Relaxed structures: In0.875Al0.0625Ga0.0625As/In0.125Al0.875Sb on In0.125Al0.875Sb(110)

Each layer is strained to the substrate's lattice, and an alloy is one quasirandom cell.

Bulk In0.875Al0.0625Ga0.0625As, strained in its (110) plane (1 Al, 16 As, 1 Ga and 14 In atoms), relaxed in r2SCAN+rVV10:
32
Lattice="8.7823 0 0 0 12.42 0 0 0 8.3774" pbc="T T T"
As 2.205 4.68 1.036
As 6.577 4.651 1.047
In 4.41 6.211 1.024
In 8.762 6.222 1.023
As 6.586 10.8 0.956
As 2.192 10.887 1.048
In 4.407 12.366 1.032
In 8.763 12.368 1.029
As 8.775 1.544 3.141
As 4.389 7.783 3.141
As 4.405 1.452 3.239
In 6.569 3.047 3.158
In 2.217 3.058 3.158
As 0.003 7.811 3.152
In 2.214 9.322 3.166
In 6.569 9.312 3.162
As 2.198 4.705 5.248
As 6.586 4.676 5.236
As 2.301 10.979 5.238
In 4.411 6.216 5.259
In 8.763 6.221 5.257
As 6.485 10.892 5.324
Al 4.405 12.384 5.256
In 8.768 12.369 5.252
As 4.392 1.48 7.235
As 0.001 1.571 7.33
In 2.216 3.06 7.315
In 6.568 3.053 7.314
As 4.492 7.875 7.33
As 8.678 7.902 7.315
In 2.211 9.321 7.308
Ga 6.565 9.343 7.309

A superlattice of the two layers (30 Al, 32 As, 2 Ga, 32 In and 32 Sb atoms), relaxed in r2SCAN:
128
Lattice="8.7823 0 0 0 12.42 0 0 0 34.3117" pbc="T T T"
As 6.585 4.556 0.985
In 4.405 6.112 1.04
As 6.59 10.747 1.01
As 2.198 10.777 0.957
In 8.773 12.279 1.045
As 2.202 4.618 1.12
In 8.773 6.119 1.07
In 4.406 12.28 1.079
In 6.572 2.939 3.112
In 2.22 9.224 3.113
As 0.002 1.442 3.157
In 2.221 2.948 3.189
As -0.001 7.727 3.175
As 4.398 7.689 3.151
In 6.569 9.219 3.185
As 4.403 1.353 3.281
As 6.587 4.572 5.202
As 2.301 10.871 5.21
As 2.198 4.611 5.264
In 4.413 6.119 5.272
In 8.763 6.125 5.277
As 6.484 10.796 5.345
Al 4.403 12.282 5.287
In 8.769 12.268 5.269
As 4.389 1.38 7.264
As 0.001 1.474 7.342
In 2.216 2.966 7.328
In 6.566 2.958 7.299
As 4.492 7.771 7.35
As 8.676 7.8 7.342
In 2.211 9.223 7.297
Ga 6.562 9.243 7.325
As 6.585 10.703 9.347
As 6.575 4.548 9.423
As 2.203 4.582 9.427
In 4.409 6.113 9.431
In 8.76 6.125 9.436
As 2.19 10.783 9.425
In 4.406 12.266 9.441
In 8.761 12.27 9.419
As 8.773 1.434 11.537
In 6.57 2.942 11.537
In 2.212 2.952 11.538
In 6.57 9.214 11.547
As 0 7.708 11.575
As 4.388 7.688 11.554
In 2.21 9.224 11.552
As 4.402 1.349 11.655
As 2.199 4.609 13.611
As 6.579 4.579 13.612
As 2.296 10.87 13.639
In 4.406 6.111 13.67
In 8.762 6.116 13.691
As 6.481 10.785 13.71
Al 4.401 12.275 13.674
In 8.764 12.267 13.661
As 4.39 1.376 15.667
As 0 1.542 15.681
In 2.231 2.988 15.684
In 6.551 2.985 15.707
In 2.221 9.218 15.715
Ga 6.543 9.224 15.679
As 4.486 7.744 15.771
As 8.675 7.805 15.763
Al 4.406 0.082 17.774
In 8.76 0.068 17.84
Sb 2.196 4.816 17.847
Al 4.414 6.343 17.807
Al 8.755 6.357 17.779
Sb 6.496 10.836 17.814
Sb 6.583 4.771 17.911
Sb 2.282 10.913 17.954
Sb 4.397 1.654 19.981
Al 2.213 3.242 20.014
Sb 4.396 7.848 20.033
Sb 8.777 7.864 20.01
Al 6.575 9.383 20.04
Sb -0.001 1.732 20.104
Al 6.571 3.232 20.092
Al 2.207 9.384 20.116
Sb 2.204 4.841 22.138
Al 4.404 0.082 22.175
Al 8.77 0.08 22.201
Al 4.404 6.324 22.212
Al 8.768 6.327 22.202
Sb 6.586 10.946 22.206
Sb 6.576 4.778 22.266
Sb 2.196 10.973 22.267
Sb 8.695 1.646 24.338
Sb 4.479 1.57 24.399
In 2.214 3.214 24.41
Al 6.57 3.22 24.436
Sb 4.39 7.843 24.404
Sb 0.002 7.863 24.406
Al 2.208 9.396 24.434
Al 6.575 9.392 24.403
Al 4.407 0.077 26.614
In 8.771 0.075 26.638
Sb 6.587 4.756 26.635
Al 4.406 6.322 26.615
Al 8.768 6.326 26.608
Sb 2.282 10.893 26.639
Sb 6.503 10.867 26.632
Sb 2.196 4.826 26.701
Sb 4.395 1.653 28.791
Al 2.216 3.228 28.839
Al 6.571 3.228 28.843
Sb 4.402 7.85 28.806
Sb 8.775 7.881 28.784
Al 2.213 9.39 28.843
Al 6.574 9.387 28.839
Sb 0.002 1.733 28.895
Al 4.408 0.075 30.963
Al 8.769 0.074 30.976
Sb 2.202 4.841 30.957
Sb 6.582 4.768 31.036
Al 4.409 6.33 30.983
Al 8.766 6.33 30.957
Sb 6.589 10.939 31.016
Sb 2.197 10.967 31.016
Sb 8.69 1.588 33.148
Sb 0.003 7.866 33.142
Sb 4.392 7.884 33.143
Sb 4.482 1.586 33.157
In 2.193 3.193 33.23
Al 6.587 3.214 33.232
Al 2.194 9.417 33.22
Al 6.593 9.411 33.247
